Relaxed surfaces of LaNi3PdGa (P2/m)

Miller indices refer to the conventional cell with roughly a = 4.9 Å, b = 4.1 Å, c = 5.2 Å, beta = 116.4°. A slab's termination, or an adsorbate's site, needn't be the most stable one. Unless it was free, the lattice is the bulk crystal's, which may come from another functional.

A (11-2) slab (8 Ga, 8 La, 24 Ni and 8 Pd atoms), relaxed in r2SCAN:
48
Lattice="6.7132 0 0 1.1602 12.6738 0 0 0 24.3733" pbc="T T F"
Ni 5.323 10.629 8.263
La 3.083 8.7 8.824
Ni 4.633 0.212 8.906
La 2.406 2.268 8.879
Ga 5.812 2.369 8.924
Ga 6.381 8.644 8.887
Pd 2.777 5.485 9.003
Ni 5.182 6.445 8.99
Pd 3.322 11.906 8.987
Ni 6.882 4.513 9.104
Ni 7.519 10.904 9.054
Ni 0.67 6.732 9.947
Ni 0.045 0.422 9.994
Ni 1.116 8.946 10.834
Ni 0.478 2.607 10.919
Pd 4.598 1.66 11.106
La 4.938 4.735 11.144
Ga 1.581 4.768 11.087
Pd 5.238 7.947 11.105
Ga 2.168 11.116 11.077
La 5.53 11.081 11.092
Ni 2.759 6.962 11.185
Ni 2.115 0.651 11.252
Ni 2.509 2.819 12.218
Ni 3.126 9.132 12.156
Ni 3.52 11.3 13.121
Ni 2.876 4.989 13.189
La 0.697 7.216 13.229
Ga 3.467 0.835 13.296
La 0.105 0.87 13.281
Pd 0.397 4.004 13.268
Ga 4.054 7.183 13.287
Pd 1.037 10.291 13.267
Ni 4.519 3.005 13.539
Ni 5.157 9.344 13.455
Ni 4.965 5.219 14.426
Ni 5.59 11.529 14.38
Ni 4.829 1.047 15.319
Ni 5.466 7.438 15.269
Pd 2.313 0.045 15.387
Ni 7.166 5.506 15.383
Pd 2.858 6.466 15.37
Ga 6.536 9.583 15.449
La 2.552 3.251 15.549
Ga 5.967 3.307 15.486
La 3.229 9.683 15.495
Ni 7.716 11.739 15.467
Ni 0.312 1.322 16.11

A (11-2) slab with H2O added as an adsorbate (8 Ga, 2 H, 8 La, 24 Ni, 1 O and 8 Pd atoms), relaxed in r2SCAN with the first 25 atoms held:
51
Lattice="6.7132 0 0 1.1602 12.6738 0 0 0 24.3733" pbc="T T F"
Ni 5.323 10.629 7.013
La 2.406 2.268 7.629
Ga 6.381 8.644 7.637
La 3.083 8.7 7.574
Ni 4.633 0.212 7.656
Ga 5.812 2.369 7.674
Ni 5.182 6.445 7.74
Pd 3.322 11.906 7.737
Pd 2.777 5.485 7.753
Ni 7.519 10.904 7.804
Ni 6.882 4.513 7.854
Ni 0.045 0.422 8.744
Ni 0.67 6.732 8.697
Ni 1.116 8.946 9.584
Ni 0.478 2.607 9.669
Ga 1.581 4.768 9.837
Ga 2.168 11.116 9.827
La 5.53 11.081 9.842
Pd 4.598 1.66 9.856
La 4.938 4.735 9.894
Ni 2.759 6.962 9.935
Pd 5.238 7.947 9.855
Ni 2.115 0.651 10.002
Ni 3.126 9.132 10.906
Ni 2.509 2.819 10.968
Ni 2.875 4.989 11.937
Ni 3.515 11.29 11.882
Ga 3.467 0.832 12.036
La 0.101 0.869 12.033
Pd 0.396 4.003 12.019
La 0.695 7.219 11.971
Ga 4.053 7.185 12.039
Pd 1.041 10.298 12.017
Ni 5.147 9.346 12.212
Ni 4.522 3.002 12.284
Ni 5.574 11.526 13.135
Ni 4.966 5.216 13.17
Ni 5.472 7.431 14.018
Pd 2.289 0.072 14.112
Ni 4.816 1.047 14.073
Ni 7.165 5.508 14.131
Pd 2.859 6.456 14.123
Ga 5.962 3.306 14.239
Ga 6.552 9.573 14.179
Ni 7.693 11.742 14.232
La 2.548 3.249 14.295
La 3.234 9.644 14.352
Ni 0.29 1.317 14.88
H 4.915 11.158 16.379
H 3.495 11.72 16.442
O 3.996 10.884 16.535

A (11-2) slab with NH3 added as an adsorbate (8 Ga, 3 H, 8 La, 1 N, 24 Ni and 8 Pd atoms), relaxed in r2SCAN with the first 25 atoms held:
52
Lattice="6.7132 0 0 1.1602 12.6738 0 0 0 24.3733" pbc="T T F"
Ni 5.323 10.629 7.013
La 2.406 2.268 7.629
Ga 6.381 8.644 7.637
La 3.083 8.7 7.574
Ni 4.633 0.212 7.656
Ga 5.812 2.369 7.674
Ni 5.182 6.445 7.74
Pd 3.322 11.906 7.737
Pd 2.777 5.485 7.753
Ni 7.519 10.904 7.804
Ni 6.882 4.513 7.854
Ni 0.045 0.422 8.744
Ni 0.67 6.732 8.697
Ni 1.116 8.946 9.584
Ni 0.478 2.607 9.669
Ga 1.581 4.768 9.837
Ga 2.168 11.116 9.827
La 5.53 11.081 9.842
Pd 4.598 1.66 9.856
La 4.938 4.735 9.894
Ni 2.759 6.962 9.935
Pd 5.238 7.947 9.855
Ni 2.115 0.651 10.002
Ni 3.126 9.132 10.906
Ni 2.509 2.819 10.968
Ni 2.878 4.992 11.932
Ni 3.512 11.292 11.884
Ga 3.466 0.832 12.041
La 0.101 0.869 12.031
Pd 0.396 4.006 12.02
La 0.695 7.217 11.973
Ga 4.055 7.185 12.04
Pd 1.038 10.295 12.015
Ni 5.153 9.345 12.204
Ni 4.524 3.001 12.285
Ni 5.577 11.526 13.131
Ni 4.964 5.217 13.174
Ni 5.472 7.432 14.023
Pd 2.295 0.062 14.122
Ni 4.819 1.044 14.073
Ni 7.16 5.513 14.139
Pd 2.857 6.46 14.124
Ga 5.962 3.307 14.241
Ga 6.545 9.576 14.181
Ni 7.696 11.743 14.226
La 2.547 3.254 14.28
La 3.226 9.641 14.338
Ni 0.295 1.318 14.871
H 4.83 11.202 16.433
N 4.011 10.662 16.712
H 3.323 11.341 17.025
H 4.28 10.089 17.504
